Relaxed structures from a DFT study of Ag on Ti's site in TiO2 (P42/mnm)

They can include metastable forms and reference structures, such as a clean host or a free molecule. Learned potentials proposed many of the starting structures, and made any amorphous part.

A periodic cell (1 Ag, 96 O and 47 Ti atoms, charge +1), relaxed in HSE06:
144
Lattice="0 9.1924 8.8595 9.1924 0 -8.8595 0 9.1924 -8.8595" pbc="T T T"
O 7.786 7.784 -14.755
O 8.301 5.486 -13.289
Ti 6.86 6.938 -13.266
O 5.491 8.296 -13.288
O 8.301 10.087 -13.28
Ti 6.907 11.486 -13.286
Ti 9.125 4.565 -11.817
O 7.787 7.787 -11.81
Ti 4.527 9.162 -11.809
Ti 9.173 9.167 -11.779
O 6.007 10.603 -11.813
O 7.786 12.384 -11.816
Ti 9.138 13.786 -11.811
O 8.292 5.482 -10.34
Ti 6.89 6.837 -10.331
O 5.483 8.292 -10.335
O 3.708 10.087 -10.346
O 8.298 10.079 -10.334
Ti 6.841 11.453 -10.346
O 5.489 12.899 -10.335
O 8.298 14.683 -10.342
O 7.79 3.183 -8.862
O 6.002 5.995 -8.862
O 3.187 7.786 -8.861
O 7.789 7.782 -8.863
Ti 9.142 9.145 -8.862
Ti 4.655 9.17 -8.864
O 1.393 10.583 -8.86
O 6.001 10.594 -8.866
O 3.157 12.344 -8.861
O 7.788 12.385 -8.856
O 6.018 15.206 -8.859
Ti 6.907 2.379 -7.401
O 5.491 3.704 -7.385
O 3.706 5.488 -7.386
O 8.296 5.485 -7.384
Ti 6.863 6.841 -7.394
Ti 2.382 6.902 -7.402
O 5.488 8.294 -7.389
O 3.711 10.091 -7.377
O 8.3 10.082 -7.388
Ti 2.352 11.515 -7.369
Ti 6.934 11.538 -7.369
O 5.491 12.901 -7.386
O 8.302 14.687 -7.379
O 8.298 0.9 -7.338
O 0.903 8.295 -7.338
Ti 6.947 16.095 -7.317
O 6.007 1.403 -5.906
O 3.196 3.195 -5.912
O 7.791 3.186 -5.909
Ti 4.567 4.561 -5.882
Ti 9.189 4.655 -5.911
O 1.404 6.006 -5.907
O 5.999 6 -5.912
O 3.187 7.791 -5.909
O 7.787 7.789 -5.912
Ti 0.052 9.24 -5.851
Ti 4.593 9.249 -5.909
Ti 9.158 9.152 -5.941
O 1.407 10.599 -5.888
O 6.003 10.598 -5.906
O 3.192 12.385 -5.908
O 7.782 12.379 -5.909
Ti 4.611 13.798 -5.923
O 6.004 15.195 -5.909
Ti 6.842 6.939 -4.456
O 3.707 0.894 -4.434
O 0.898 3.703 -4.434
O 5.488 3.706 -4.43
O 3.707 5.487 -4.431
O 8.299 5.486 -4.433
Ti 2.3 6.901 -4.426
O 0.896 8.3 -4.42
O 5.49 8.295 -4.434
O 3.709 10.086 -4.429
O 8.3 10.085 -4.442
Ti 2.251 11.542 -4.411
Ti 6.896 11.479 -4.431
O 0.898 12.897 -4.428
O 5.487 12.896 -4.431
O 3.705 14.678 -4.431
O 3.193 3.191 -2.955
O 1.412 6.005 -2.954
O 6.002 6.004 -2.953
O 3.193 7.786 -2.957
O 7.784 7.784 -2.966
Ti 4.54 9.192 -2.951
O 1.405 10.6 -2.951
O 6.007 10.594 -2.953
O 7.791 12.377 -2.957
Ti 4.582 13.77 -2.985
O 1.403 15.198 -2.953
O 5.998 15.19 -2.952
O 3.185 16.982 -2.957
Ti 4.613 4.609 -2.947
O 3.193 12.386 -2.949
Ti 2.362 2.325 -1.497
O 0.897 3.706 -1.482
O 3.709 5.487 -1.474
Ti 2.262 6.841 -1.486
Ti 6.949 6.917 -1.545
O 0.89 8.296 -1.476
O 5.492 8.297 -1.478
O 3.701 10.082 -1.48
O 8.295 10.09 -1.524
Ti 2.288 11.447 -1.479
Ti 6.817 11.478 -1.457
O 0.89 12.893 -1.473
O 5.486 12.891 -1.477
O 3.701 14.676 -1.476
Ti 2.288 16.005 -1.456
O 0.9 17.485 -1.524
Ag 0.009 0.006 -0.001
Ti 0.069 4.565 -0.001
Ti 4.699 4.701 -0.003
O 1.405 5.998 -0.007
O 3.197 7.784 0.003
O 7.803 7.801 -0.002
Ti 4.631 9.122 0.003
O 1.41 10.595 -0.001
O 6.008 10.597 -0.001
O 3.198 12.384 -0.002
Ti 0.017 13.729 0.002
Ti 4.542 13.733 -0.005
O 1.409 15.197 -0.001
O 0.899 3.71 1.477
O 3.712 5.489 1.472
Ti 2.349 6.934 1.489
O 0.892 8.298 1.473
O 5.496 8.3 1.476
O 3.705 10.084 1.478
Ti 2.279 11.43 1.469
O 0.894 12.895 1.472
O 1.408 10.6 2.948
O 1.406 6.002 2.953
O 3.189 7.781 2.951
Ti 4.624 9.264 2.954
Ti 0.032 13.857 2.955
Ti 2.292 6.89 4.429
O 0.894 8.298 4.417
Ti 2.261 11.519 4.404
Ti 0.053 9.241 5.847
O 1.407 10.598 5.884

A periodic cell (1 Ag, 96 O and 47 Ti atoms, net moment 1 μB), relaxed in HSE06:
144
Lattice="0 9.1924 8.8595 9.1924 0 -8.8595 0 9.1924 -8.8595" pbc="T T T"
O 7.785 7.785 -14.765
Ti 6.936 6.879 -13.288
O 8.298 10.081 -13.285
O 7.788 7.783 -11.814
Ti 4.592 9.137 -11.831
Ti 9.139 9.2 -11.817
O 6 10.597 -11.812
O 7.786 12.384 -11.81
O 8.291 5.475 -10.336
Ti 6.833 6.857 -10.339
O 5.487 8.293 -10.338
O 3.707 10.087 -10.334
O 8.298 10.08 -10.338
Ti 6.861 11.538 -10.337
O 5.491 12.897 -10.335
O 8.303 14.684 -10.335
O 5.994 6.014 -8.855
O 3.194 7.786 -8.854
O 7.786 7.785 -8.863
Ti 0.069 9.2 -8.859
Ti 9.11 9.151 -8.859
O 1.419 10.586 -8.853
O 6.001 10.595 -8.862
O 7.784 12.382 -8.862
O 7.797 16.963 -8.854
O 7.803 3.203 -8.795
Ti 4.62 9.228 -8.846
O 8.309 0.881 -7.381
Ti 6.932 2.251 -7.383
O 5.474 3.708 -7.378
O 3.695 5.498 -7.365
O 8.294 5.485 -7.384
Ti 2.356 6.91 -7.384
Ti 6.859 6.862 -7.377
O 0.908 8.289 -7.363
O 5.489 8.3 -7.381
O 3.715 10.085 -7.381
O 8.299 10.083 -7.387
Ti 2.29 11.548 -7.387
Ti 6.928 11.525 -7.398
O 5.494 12.898 -7.386
O 8.309 14.678 -7.381
Ti 6.883 16.157 -7.379
O 6 1.401 -5.895
O 3.191 3.189 -5.904
O 7.789 3.189 -5.898
Ti 4.625 4.566 -5.91
Ti 9.134 4.559 -5.902
O 1.407 5.997 -5.894
O 6.002 5.998 -5.907
O 3.192 7.783 -5.896
O 7.786 7.785 -5.905
Ti 0.058 9.201 -5.9
Ti 4.629 9.242 -5.914
O 1.404 10.595 -5.907
O 6.003 10.594 -5.915
O 3.19 12.379 -5.907
O 7.791 12.383 -5.918
Ti 4.659 13.795 -5.904
Ti 9.182 13.803 -5.919
O 6.002 15.191 -5.91
Ti 2.292 6.883 -4.467
Ti 2.317 2.338 -4.431
Ti 6.846 2.268 -4.417
O 0.897 3.7 -4.427
O 5.489 3.701 -4.428
O 3.702 5.492 -4.421
O 8.301 5.483 -4.433
Ti 6.924 6.933 -4.43
O 0.895 8.297 -4.426
O 5.495 8.299 -4.427
O 3.704 10.086 -4.432
O 8.312 10.077 -4.432
Ti 2.343 11.48 -4.436
Ti 6.926 11.455 -4.43
O 0.886 12.893 -4.431
O 5.481 12.905 -4.435
O 3.692 14.688 -4.449
O 8.298 14.681 -4.432
Ti 2.275 16.031 -4.428
O 5.485 17.493 -4.432
O 3.189 3.188 -2.952
Ti 4.61 4.676 -2.953
O 7.797 7.769 -2.959
O 1.405 10.593 -2.951
O 5.985 10.582 -3.018
O 3.179 12.387 -2.963
O 7.807 12.396 -3.018
Ti 0.001 13.744 -2.972
Ti 4.559 13.774 -2.968
O 1.405 15.189 -2.961
O 5.994 15.205 -2.96
O 3.194 16.979 -2.959
Ti 0.056 4.602 -2.934
O 1.403 6 -2.948
O 5.999 6.001 -2.949
O 3.192 7.787 -2.947
Ti 4.579 9.128 -2.938
Ti 2.364 2.287 -1.478
O 0.887 3.702 -1.477
O 3.704 5.491 -1.477
Ti 2.253 6.94 -1.477
Ti 6.958 6.887 -1.473
O 0.893 8.292 -1.476
O 5.495 8.311 -1.477
O 8.382 9.995 -1.477
O 3.706 10.084 -1.477
Ti 2.236 11.458 -1.483
Ag 6.895 11.489 -1.477
O 0.89 12.89 -1.479
O 5.408 12.978 -1.478
O 3.677 14.699 -1.479
Ti 2.32 16.079 -1.478
O 0.922 17.47 -1.476
O 3.188 3.19 -0.003
Ti 0.025 4.644 -0.018
Ti 4.613 4.659 -0.002
O 1.401 6.001 -0.006
O 5.998 6.003 -0.004
O 3.19 7.788 -0.006
Ti 4.548 9.173 -0.022
O 1.406 10.597 -0.003
O 3.177 12.388 0.006
Ti 4.531 13.736 0.015
Ti 0.033 13.837 0.012
O 1.405 15.188 0.005
O 5.981 10.582 0.063
O 0.895 3.702 1.475
O 3.701 5.491 1.468
Ti 2.308 6.884 1.511
O 0.891 8.294 1.472
O 5.494 8.301 1.474
O 3.698 10.084 1.476
Ti 2.265 11.464 1.474
O 0.89 12.894 1.478
O 1.408 6 2.942
O 3.193 7.786 2.938
Ti 0.029 9.173 2.942
Ti 4.568 9.196 2.961
O 1.404 10.595 2.951
O 0.904 8.285 4.408
O 3.707 10.081 4.426
Ti 0.067 9.214 5.898
O 1.42 10.585 5.901

The perfect supercell (96 O and 48 Ti atoms), relaxed in DD-r2SCAN:
144
Lattice="0 9.1924 8.8595 9.1924 0 -8.8595 0 9.1924 -8.8595" pbc="T T T"
O 7.789 7.789 -14.766
O 8.298 5.491 -13.289
Ti 6.894 6.894 -13.289
O 5.491 8.298 -13.289
O 8.298 10.087 -13.289
O 7.789 7.789 -11.813
Ti 4.596 9.192 -11.813
O 5.999 10.596 -11.813
O 7.789 12.385 -11.813
O 8.298 5.491 -10.336
Ti 6.894 6.894 -10.336
O 5.491 8.298 -10.336
O 3.702 10.087 -10.336
O 8.298 10.087 -10.336
Ti 6.894 11.49 -10.336
O 5.491 12.894 -10.336
O 8.298 14.683 -10.336
O 7.789 3.193 -8.859
Ti 4.596 4.596 -8.86
O 5.999 5.999 -8.86
O 3.193 7.789 -8.859
O 7.789 7.789 -8.86
Ti 4.596 9.192 -8.86
O 5.999 10.596 -8.86
O 7.789 12.385 -8.86
O 8.298 0.895 -7.383
Ti 6.894 2.298 -7.383
O 5.491 3.702 -7.383
O 3.702 5.491 -7.383
O 8.298 5.491 -7.383
Ti 2.298 6.894 -7.383
Ti 6.894 6.894 -7.383
O 0.895 8.298 -7.383
O 5.491 8.298 -7.383
O 3.702 10.087 -7.383
O 8.298 10.087 -7.383
Ti 2.298 11.49 -7.383
Ti 6.894 11.49 -7.383
O 5.491 12.894 -7.383
O 8.298 14.683 -7.383
Ti 6.894 16.087 -7.383
O 5.999 1.403 -5.906
O 3.193 3.193 -5.906
O 7.789 3.193 -5.906
Ti 4.596 4.596 -5.906
O 1.403 5.999 -5.906
O 5.999 5.999 -5.906
O 3.193 7.789 -5.906
O 7.789 7.789 -5.906
Ti 0 9.192 -5.906
Ti 4.596 9.192 -5.906
O 1.403 10.596 -5.906
O 5.999 10.596 -5.906
O 3.193 12.385 -5.906
O 7.789 12.385 -5.906
Ti 4.596 13.789 -5.906
O 5.999 15.192 -5.906
O 3.702 0.895 -4.43
Ti 2.298 2.298 -4.43
Ti 6.894 2.298 -4.43
O 0.895 3.702 -4.43
O 5.491 3.702 -4.43
O 3.702 5.491 -4.43
O 8.298 5.491 -4.43
Ti 2.298 6.894 -4.43
Ti 6.894 6.894 -4.43
O 0.895 8.298 -4.43
O 5.491 8.298 -4.43
O 3.702 10.087 -4.43
O 8.298 10.087 -4.43
Ti 2.298 11.49 -4.43
Ti 6.894 11.49 -4.43
O 0.895 12.894 -4.43
O 5.491 12.894 -4.43
O 3.702 14.683 -4.43
O 3.193 3.193 -2.953
Ti 0 4.596 -2.953
Ti 4.596 4.596 -2.953
O 1.403 5.999 -2.953
O 5.999 5.999 -2.953
O 3.193 7.789 -2.953
O 7.789 7.789 -2.953
Ti 0 9.192 -2.953
Ti 4.596 9.192 -2.953
O 1.403 10.596 -2.953
O 5.999 10.596 -2.953
O 3.193 12.385 -2.953
O 7.789 12.385 -2.953
Ti 0 13.789 -2.953
Ti 4.596 13.789 -2.953
O 1.403 15.192 -2.953
O 5.999 15.192 -2.953
O 3.193 16.982 -2.953
Ti 2.298 2.298 -1.477
O 0.895 3.702 -1.477
O 3.702 5.491 -1.477
Ti 2.298 6.894 -1.477
Ti 6.894 6.894 -1.477
O 0.895 8.298 -1.477
O 5.491 8.298 -1.477
O 3.702 10.087 -1.477
O 8.298 10.087 -1.477
Ti 2.298 11.49 -1.477
Ti 6.894 11.49 -1.477
O 0.895 12.894 -1.477
O 5.491 12.894 -1.477
O 3.702 14.683 -1.477
Ti 2.298 16.087 -1.477
O 0.895 17.49 -1.477
Ti 0 0 0
O 1.403 1.403 0
O 3.193 3.193 0
Ti 0 4.596 0
Ti 4.596 4.596 0
O 1.403 5.999 0
O 5.999 5.999 0
O 3.193 7.789 0
O 7.789 7.789 0
Ti 0 9.192 0
Ti 4.596 9.192 0
O 1.403 10.596 0
O 5.999 10.596 0
O 3.193 12.385 0
Ti 0 13.789 0
O 1.403 15.192 0
O 0.895 3.702 1.477
O 3.702 5.491 1.477
Ti 2.298 6.894 1.477
O 0.895 8.298 1.477
O 5.491 8.298 1.477
O 3.702 10.087 1.477
Ti 2.298 11.49 1.477
O 0.895 12.894 1.477
Ti 0 4.596 2.953
O 1.403 5.999 2.953
O 3.193 7.789 2.953
Ti 0 9.192 2.953
Ti 4.596 9.192 2.953
O 1.403 10.596 2.953
Ti 0 13.789 2.953
Ti 2.298 6.894 4.43
O 0.895 8.298 4.43
Ti 0 9.192 5.906
O 1.403 10.596 5.906

The perfect supercell (96 O and 48 Ti atoms), relaxed in HISS:
144
Lattice="0 9.1924 8.8595 9.1924 0 -8.8595 0 9.1924 -8.8595" pbc="T T T"
O 7.786 7.786 -14.766
O 8.301 5.487 -13.289
Ti 6.894 6.894 -13.289
O 5.487 8.301 -13.289
O 8.301 10.083 -13.289
O 7.786 7.786 -11.813
Ti 4.596 9.192 -11.813
O 6.003 10.599 -11.813
O 7.786 12.382 -11.813
O 8.301 5.487 -10.336
Ti 6.894 6.894 -10.336
O 5.487 8.301 -10.336
O 3.705 10.083 -10.336
O 8.301 10.083 -10.336
Ti 6.894 11.49 -10.336
O 5.487 12.898 -10.336
O 8.301 14.68 -10.336
O 7.786 3.189 -8.859
Ti 4.596 4.596 -8.86
O 6.003 6.003 -8.86
O 3.189 7.786 -8.859
O 7.786 7.786 -8.86
Ti 4.596 9.192 -8.86
O 6.003 10.599 -8.86
O 7.786 12.382 -8.86
O 8.301 0.891 -7.383
Ti 6.894 2.298 -7.383
O 5.487 3.705 -7.383
O 3.705 5.487 -7.383
O 8.301 5.487 -7.383
Ti 2.298 6.894 -7.383
Ti 6.894 6.894 -7.383
O 0.891 8.301 -7.383
O 5.487 8.301 -7.383
O 3.705 10.083 -7.383
O 8.301 10.083 -7.383
Ti 2.298 11.49 -7.383
Ti 6.894 11.49 -7.383
O 5.487 12.898 -7.383
O 8.301 14.68 -7.383
Ti 6.894 16.087 -7.383
O 6.003 1.407 -5.906
O 3.189 3.189 -5.906
O 7.786 3.189 -5.906
Ti 4.596 4.596 -5.906
O 1.407 6.003 -5.906
O 6.003 6.003 -5.906
O 3.189 7.786 -5.906
O 7.786 7.786 -5.906
Ti 0 9.192 -5.906
Ti 4.596 9.192 -5.906
O 1.407 10.599 -5.906
O 6.003 10.599 -5.906
O 3.189 12.382 -5.906
O 7.786 12.382 -5.906
Ti 4.596 13.789 -5.906
O 6.003 15.195 -5.906
O 3.705 0.891 -4.43
Ti 2.298 2.298 -4.43
Ti 6.894 2.298 -4.43
O 0.891 3.705 -4.43
O 5.487 3.705 -4.43
O 3.705 5.487 -4.43
O 8.301 5.487 -4.43
Ti 2.298 6.894 -4.43
Ti 6.894 6.894 -4.43
O 0.891 8.301 -4.43
O 5.487 8.301 -4.43
O 3.705 10.083 -4.43
O 8.301 10.083 -4.43
Ti 2.298 11.49 -4.43
Ti 6.894 11.49 -4.43
O 0.891 12.898 -4.43
O 5.487 12.898 -4.43
O 3.705 14.68 -4.43
O 3.189 3.189 -2.953
Ti 0 4.596 -2.953
Ti 4.596 4.596 -2.953
O 1.407 6.003 -2.953
O 6.003 6.003 -2.953
O 3.189 7.786 -2.953
O 7.786 7.786 -2.953
Ti 0 9.192 -2.953
Ti 4.596 9.192 -2.953
O 1.407 10.599 -2.953
O 6.003 10.599 -2.953
O 3.189 12.382 -2.953
O 7.786 12.382 -2.953
Ti 0 13.789 -2.953
Ti 4.596 13.789 -2.953
O 1.407 15.195 -2.953
O 6.003 15.195 -2.953
O 3.189 16.978 -2.953
Ti 2.298 2.298 -1.477
O 0.891 3.705 -1.477
O 3.705 5.487 -1.477
Ti 2.298 6.894 -1.477
Ti 6.894 6.894 -1.477
O 0.891 8.301 -1.477
O 5.487 8.301 -1.477
O 3.705 10.083 -1.477
O 8.301 10.083 -1.477
Ti 2.298 11.49 -1.477
Ti 6.894 11.49 -1.477
O 0.891 12.898 -1.477
O 5.487 12.898 -1.477
O 3.705 14.68 -1.477
Ti 2.298 16.087 -1.477
O 0.891 17.494 -1.477
Ti 0 0 0
O 1.407 1.407 0
O 3.189 3.189 0
Ti 0 4.596 0
Ti 4.596 4.596 0
O 1.407 6.003 0
O 6.003 6.003 0
O 3.189 7.786 0
O 7.786 7.786 0
Ti 0 9.192 0
Ti 4.596 9.192 0
O 1.407 10.599 0
O 6.003 10.599 0
O 3.189 12.382 0
Ti 0 13.789 0
O 1.407 15.195 0
O 0.891 3.705 1.477
O 3.705 5.487 1.477
Ti 2.298 6.894 1.477
O 0.891 8.301 1.477
O 5.487 8.301 1.477
O 3.705 10.083 1.477
Ti 2.298 11.49 1.477
O 0.891 12.898 1.477
Ti 0 4.596 2.953
O 1.407 6.003 2.953
O 3.189 7.786 2.953
Ti 0 9.192 2.953
Ti 4.596 9.192 2.953
O 1.407 10.599 2.953
Ti 0 13.789 2.953
Ti 2.298 6.894 4.43
O 0.891 8.301 4.43
Ti 0 9.192 5.906
O 1.407 10.599 5.906

The perfect supercell (96 O and 48 Ti atoms), relaxed in r2SCAN:
144
Lattice="0 9.1924 8.8595 9.1924 0 -8.8595 0 9.1924 -8.8595" pbc="T T T"
O 7.792 7.792 -14.766
O 8.295 5.494 -13.289
Ti 6.894 6.894 -13.289
O 5.494 8.295 -13.289
O 8.295 10.09 -13.289
O 7.792 7.792 -11.813
Ti 4.596 9.192 -11.813
O 5.996 10.593 -11.813
O 7.792 12.388 -11.813
O 8.295 5.494 -10.336
Ti 6.894 6.894 -10.336
O 5.494 8.295 -10.336
O 3.698 10.09 -10.336
O 8.295 10.09 -10.336
Ti 6.894 11.49 -10.336
O 5.494 12.891 -10.336
O 8.295 14.686 -10.336
O 7.792 3.196 -8.859
Ti 4.596 4.596 -8.86
O 5.996 5.996 -8.86
O 3.196 7.792 -8.859
O 7.792 7.792 -8.86
Ti 4.596 9.192 -8.86
O 5.996 10.593 -8.86
O 7.792 12.388 -8.86
O 8.295 0.898 -7.383
Ti 6.894 2.298 -7.383
O 5.494 3.698 -7.383
O 3.698 5.494 -7.383
O 8.295 5.494 -7.383
Ti 2.298 6.894 -7.383
Ti 6.894 6.894 -7.383
O 0.898 8.295 -7.383
O 5.494 8.295 -7.383
O 3.698 10.09 -7.383
O 8.295 10.09 -7.383
Ti 2.298 11.49 -7.383
Ti 6.894 11.49 -7.383
O 5.494 12.891 -7.383
O 8.295 14.686 -7.383
Ti 6.894 16.087 -7.383
O 5.996 1.4 -5.906
O 3.196 3.196 -5.906
O 7.792 3.196 -5.906
Ti 4.596 4.596 -5.906
O 1.4 5.996 -5.906
O 5.996 5.996 -5.906
O 3.196 7.792 -5.906
O 7.792 7.792 -5.906
Ti 0 9.192 -5.906
Ti 4.596 9.192 -5.906
O 1.4 10.593 -5.906
O 5.996 10.593 -5.906
O 3.196 12.388 -5.906
O 7.792 12.388 -5.906
Ti 4.596 13.789 -5.906
O 5.996 15.189 -5.906
O 3.698 0.898 -4.43
Ti 2.298 2.298 -4.43
Ti 6.894 2.298 -4.43
O 0.898 3.698 -4.43
O 5.494 3.698 -4.43
O 3.698 5.494 -4.43
O 8.295 5.494 -4.43
Ti 2.298 6.894 -4.43
Ti 6.894 6.894 -4.43
O 0.898 8.295 -4.43
O 5.494 8.295 -4.43
O 3.698 10.09 -4.43
O 8.295 10.09 -4.43
Ti 2.298 11.49 -4.43
Ti 6.894 11.49 -4.43
O 0.898 12.891 -4.43
O 5.494 12.891 -4.43
O 3.698 14.686 -4.43
O 3.196 3.196 -2.953
Ti 0 4.596 -2.953
Ti 4.596 4.596 -2.953
O 1.4 5.996 -2.953
O 5.996 5.996 -2.953
O 3.196 7.792 -2.953
O 7.792 7.792 -2.953
Ti 0 9.192 -2.953
Ti 4.596 9.192 -2.953
O 1.4 10.593 -2.953
O 5.996 10.593 -2.953
O 3.196 12.388 -2.953
O 7.792 12.388 -2.953
Ti 0 13.789 -2.953
Ti 4.596 13.789 -2.953
O 1.4 15.189 -2.953
O 5.996 15.189 -2.953
O 3.196 16.985 -2.953
Ti 2.298 2.298 -1.477
O 0.898 3.698 -1.477
O 3.698 5.494 -1.477
Ti 2.298 6.894 -1.477
Ti 6.894 6.894 -1.477
O 0.898 8.295 -1.477
O 5.494 8.295 -1.477
O 3.698 10.09 -1.477
O 8.295 10.09 -1.477
Ti 2.298 11.49 -1.477
Ti 6.894 11.49 -1.477
O 0.898 12.891 -1.477
O 5.494 12.891 -1.477
O 3.698 14.686 -1.477
Ti 2.298 16.087 -1.477
O 0.898 17.487 -1.477
Ti 0 0 0
O 1.4 1.4 0
O 3.196 3.196 0
Ti 0 4.596 0
Ti 4.596 4.596 0
O 1.4 5.996 0
O 5.996 5.996 0
O 3.196 7.792 0
O 7.792 7.792 0
Ti 0 9.192 0
Ti 4.596 9.192 0
O 1.4 10.593 0
O 5.996 10.593 0
O 3.196 12.388 0
Ti 0 13.789 0
O 1.4 15.189 0
O 0.898 3.698 1.477
O 3.698 5.494 1.477
Ti 2.298 6.894 1.477
O 0.898 8.295 1.477
O 5.494 8.295 1.477
O 3.698 10.09 1.477
Ti 2.298 11.49 1.477
O 0.898 12.891 1.477
Ti 0 4.596 2.953
O 1.4 5.996 2.953
O 3.196 7.792 2.953
Ti 0 9.192 2.953
Ti 4.596 9.192 2.953
O 1.4 10.593 2.953
Ti 0 13.789 2.953
Ti 2.298 6.894 4.43
O 0.898 8.295 4.43
Ti 0 9.192 5.906
O 1.4 10.593 5.906

The perfect supercell (52 O and 26 Ti atoms), relaxed in HSE06:
78
Lattice="-9.1924 0 -2.9532 0 -4.5962 8.8595 -4.5962 9.1924 0" pbc="T T T"
O -5.489 0.893 -1.477
Ti -6.894 2.298 -1.477
O -8.299 3.704 -1.476
O -10.085 5.489 -1.477
Ti -11.49 6.894 -1.477
O -12.896 8.3 -1.476
Ti -9.192 0 0
Ti -4.596 0 0
Ti 0 0 0
O -7.787 1.405 0
O -3.19 1.405 0
O -10.598 3.191 0
O -6.002 3.191 0
Ti -9.192 4.596 0
Ti -4.596 4.596 0
O -12.383 6.002 0
O -7.787 6.002 0
O -3.19 6.002 0
O -10.598 7.787 0
O -6.002 7.787 0
O -8.299 -0.893 1.477
O -3.703 -0.893 1.477
O -10.085 0.893 1.476
O -5.489 0.893 1.476
O -0.893 0.893 1.476
Ti -6.894 2.298 1.477
Ti -2.298 2.298 1.477
O -8.299 3.704 1.477
O -3.703 3.704 1.477
O -10.085 5.489 1.476
O -5.489 5.489 1.476
Ti -11.49 6.894 1.477
Ti -6.894 6.894 1.477
O -6.002 -1.405 2.953
O -1.406 -1.405 2.953
Ti -9.192 0 2.953
Ti -4.596 0 2.953
O -7.787 1.405 2.953
O -3.19 1.405 2.953
O -10.598 3.191 2.953
O -6.002 3.191 2.953
Ti -9.192 4.596 2.953
Ti -4.596 4.596 2.953
O -12.383 6.002 2.953
O -7.787 6.002 2.953
Ti -6.894 -2.298 4.43
Ti -2.298 -2.298 4.43
O -8.299 -0.893 4.43
O -3.703 -0.893 4.43
O -10.085 0.893 4.429
O -5.489 0.893 4.429
Ti -11.49 2.298 4.43
Ti -6.894 2.298 4.43
Ti -2.298 2.298 4.43
O -12.896 3.704 4.43
O -8.299 3.704 4.43
O -3.703 3.704 4.43
O -10.085 5.489 4.429
O -5.489 5.489 4.429
O -7.787 -3.191 5.906
O -3.19 -3.191 5.906
O -10.598 -1.405 5.906
O -6.002 -1.405 5.906
O -1.406 -1.405 5.906
Ti -9.192 0 5.906
Ti -4.596 0 5.906
O -7.787 1.405 5.906
O -3.19 1.405 5.906
O -10.598 3.191 5.906
O -6.002 3.191 5.906
Ti -9.192 4.596 5.906
Ti -4.596 4.596 5.906
O -0.893 -3.704 7.382
Ti -2.298 -2.298 7.383
O -3.703 -0.893 7.383
O -5.489 0.893 7.382
Ti -6.894 2.298 7.383
O -8.299 3.704 7.383
